Relaxed structures from a DFT study of the aqueous cleavage of the Si-N bond of Si(NH2)2(OH)-NHSiH3 (a cluster model of silicon nitride) by acid hydrolysis with H3O⁺; 3 further explicit waters

They can include metastable forms and fragments. Learned potentials proposed many of the starting structures.

The reactants' complex (18 H, 3 N, 5 O and 2 Si atoms, charge +1, singlet), relaxed in B3LYP-D4 in a continuum of water:
28
pbc="F F F"
N -1.422 0.135 -0.802
Si 0.164 -0.74 -1.124
N 1.087 0.498 -1.864
O 0.714 -1.233 0.309
N -0.171 -2.125 -2.042
Si -0.447 -3.762 -1.512
O 1.624 2.435 0.174
O 1.489 0.476 2.14
O -1.089 2.383 0.815
O -0.924 1.203 3.369
H -2.1 -0.483 -0.338
H -1.88 0.458 -1.664
H 2.016 0.233 -2.198
H 0.63 1.058 -2.587
H 1.002 -0.587 1.029
H -0.194 -1.99 -3.055
H -1.261 -3.751 -0.273
H -1.171 -4.474 -2.592
H 0.817 -4.488 -1.228
H 1.533 1.83 -0.605
H 2.254 3.125 -0.082
H -1.542 0.479 3.562
H -1.313 0.987 -0.18
H 0.685 0.718 2.651
H -1.095 2.029 1.731
H -0.143 2.575 0.632
H 1.664 1.257 1.568
H -0.924 1.756 4.166

The products' complex (18 H, 3 N, 5 O and 2 Si atoms, charge +1, singlet), relaxed in B3LYP-D4 in a continuum of water:
28
pbc="F F F"
N 0.226 0.137 3.405
Si 0.564 -0.369 1.537
N 0.921 -0.895 -0.309
O 0.979 -1.926 1.966
N -2.56 -1.05 -0.837
Si -2.548 -0.354 -2.44
O 1.72 0.807 1.521
O 0.647 1.507 -2.057
O 3.056 1.571 -0.733
O -1.009 0.002 1.217
H 1.059 0.067 4
H -0.085 1.112 3.459
H 1.894 -1.188 -0.44
H 0.345 -1.691 -0.6
H 0.945 -2.183 2.899
H -2.343 -2.05 -0.804
H -1.278 -0.755 -3.086
H -2.623 1.119 -2.304
H -3.679 -0.801 -3.298
H 0.549 1.416 -3.018
H -3.431 -0.913 -0.316
H 3.422 2.462 -0.628
H -1.475 -0.346 0.406
H 0.747 -0.129 -0.98
H 2.222 1.039 0.701
H 2.268 1.679 -1.313
H -0.026 2.156 -1.797
H -0.509 -0.425 3.848

An intermediate (18 H, 3 N, 5 O and 2 Si atoms, charge +1, singlet), relaxed in B3LYP-D4 in a continuum of water:
28
pbc="F F F"
N 0.866 0.874 2.608
Si 0.596 0.173 0.799
N 0.558 1.785 0.146
O 0.358 -0.538 -0.952
N -0.872 -0.606 1.268
Si -1.771 -1.846 0.464
O -2.08 2.334 -0.67
O 2.039 -0.638 0.964
O -1.185 0.671 -2.635
O 2.612 -1.763 -1.588
H 1.744 1.399 2.684
H 0.926 0.118 3.299
H 0.898 1.907 -0.808
H 0.903 2.556 0.716
H 1.13 -0.991 -1.386
H -1.226 -0.396 2.201
H -2.459 -1.383 -0.768
H -2.814 -2.298 1.423
H -0.94 -3.021 0.097
H -2.713 1.893 -0.084
H 2.596 -2.708 -1.808
H -1.661 1.28 -2.013
H 0.12 1.503 2.925
H 2.399 -1.111 0.191
H -0.228 -0.083 -1.651
H -1.864 0.069 -2.979
H -1.189 2.182 -0.25
H 3.258 -1.364 -2.192

An intermediate (18 H, 3 N, 5 O and 2 Si atoms, charge +1, singlet), relaxed in B3LYP-D4 in a continuum of water:
28
pbc="F F F"
N 1.975 -0.704 1.559
Si 1.146 -0.044 -0.119
N 0.397 0.531 -1.828
O 2.64 0.324 -0.758
N 0.231 1.172 0.736
Si 0.478 1.977 2.265
O 0.547 -1.574 -0.275
O -2.534 -0.061 -1.719
O -2.427 -0.097 1.016
O -1.123 -2.318 -2.302
H 1.28 -1.009 2.249
H 2.619 -0.067 2.041
H -0.634 0.466 -1.873
H 0.758 -0.042 -2.598
H 3.438 0.196 -0.228
H -2.38 -1.001 1.363
H 0.298 1.019 3.383
H -0.528 3.059 2.361
H 1.842 2.556 2.39
H -3.371 0.275 -2.074
H -1.501 0.232 1.04
H -1.784 -1.595 -2.181
H -1.593 -3.136 -2.08
H 0.65 1.498 -2.053
H -0.284 1.793 0.107
H -2.633 -0.075 -0.734
H -0.035 -1.835 -1.031
H 2.527 -1.541 1.342

An intermediate (18 H, 3 N, 5 O and 2 Si atoms, charge +1, singlet), relaxed in B3LYP-D4 in a continuum of water:
28
pbc="F F F"
N -1.152 1.857 1.323
Si 0.113 0.776 0.253
N -1.038 -0.751 0.735
O 0.753 2.226 -0.432
N 1.166 0.563 1.663
Si 2.515 -0.493 1.757
O -1.253 1.02 -1.162
O 0.137 -2.557 -2.009
O -1.992 -1.004 -2.605
O 0.991 -0.331 -0.76
H -1.967 2.15 0.776
H -1.513 1.406 2.17
H -1.141 -0.822 1.751
H -1.984 -0.75 0.34
H 1.529 2.533 0.056
H -1.539 0.228 -1.733
H 3.101 -0.356 3.12
H 3.6 -0.193 0.781
H 2.164 -1.928 1.568
H 0.725 -2.778 -2.746
H 0.992 1.116 2.5
H 1.61 0.13 -1.342
H 0.548 -1.768 -1.565
H -0.604 -1.63 0.437
H -1.28 -1.682 -2.46
H -2.81 -1.406 -2.274
H -0.982 1.726 -1.771
H -0.69 2.718 1.631

An intermediate (18 H, 3 N, 5 O and 2 Si atoms, charge +1, singlet), relaxed in B3LYP-D4 in a continuum of water:
28
pbc="F F F"
N 1.7 -1.59 -1.543
Si 0.95 -0.36 -0.19
N 0.14 0.599 -1.697
O 2.33 0.663 -0.418
N 0.15 0.975 1.044
Si -0.026 0.465 2.759
O 1.58 -1.288 1.123
O -3.107 -0.621 -0.522
O -2.238 1.946 -0.374
O -0.53 -1.276 -0.157
H 1.003 -2.237 -1.923
H 2.43 -2.168 -1.116
H 0.84 1.127 -2.226
H -0.583 1.272 -1.412
H 2.921 0.746 0.342
H -2.814 2.554 0.111
H 1.305 0.441 3.393
H -0.724 -0.831 2.821
H -0.86 1.501 3.418
H -3.375 -0.919 -1.404
H -0.769 1.296 0.684
H -2.158 -0.904 -0.425
H -0.505 -1.995 0.489
H -0.324 -0.035 -2.356
H 0.739 1.816 1.006
H -2.727 1.088 -0.433
H 2.511 -1.152 1.343
H 2.141 -1.116 -2.337

An intermediate (18 H, 3 N, 5 O and 2 Si atoms, charge +1, singlet), relaxed in B3LYP-D4 in a continuum of water:
28
pbc="F F F"
N -1.589 -0.886 0.88
Si 0.16 0.08 0.915
N 1.98 0.824 0.974
O 0.561 -0.676 2.338
N 0.67 -0.936 -0.576
Si 1.294 -2.631 -0.296
O -1.368 -0.724 -2.482
O -2.189 1.639 -1.41
O 0.537 3.889 0.52
O -0.53 1.474 0.636
H -2.18 -0.505 1.627
H -2.103 -0.711 0.01
H 2.737 0.144 1.107
H 2.212 1.378 0.142
H -0.098 -1.212 2.802
H -0.134 -0.967 -1.264
H 1.536 -3.209 -1.631
H 2.534 -2.493 0.489
H 0.232 -3.342 0.439
H -1.743 0.146 -2.183
H 1.388 -0.422 -1.106
H -1.95 2.423 -1.926
H -1.563 1.633 -0.622
H 2.04 1.473 1.765
H 1.097 3.903 -0.27
H 0.161 2.96 0.552
H -2.109 -1.348 -2.445
H -1.58 -1.904 1.014
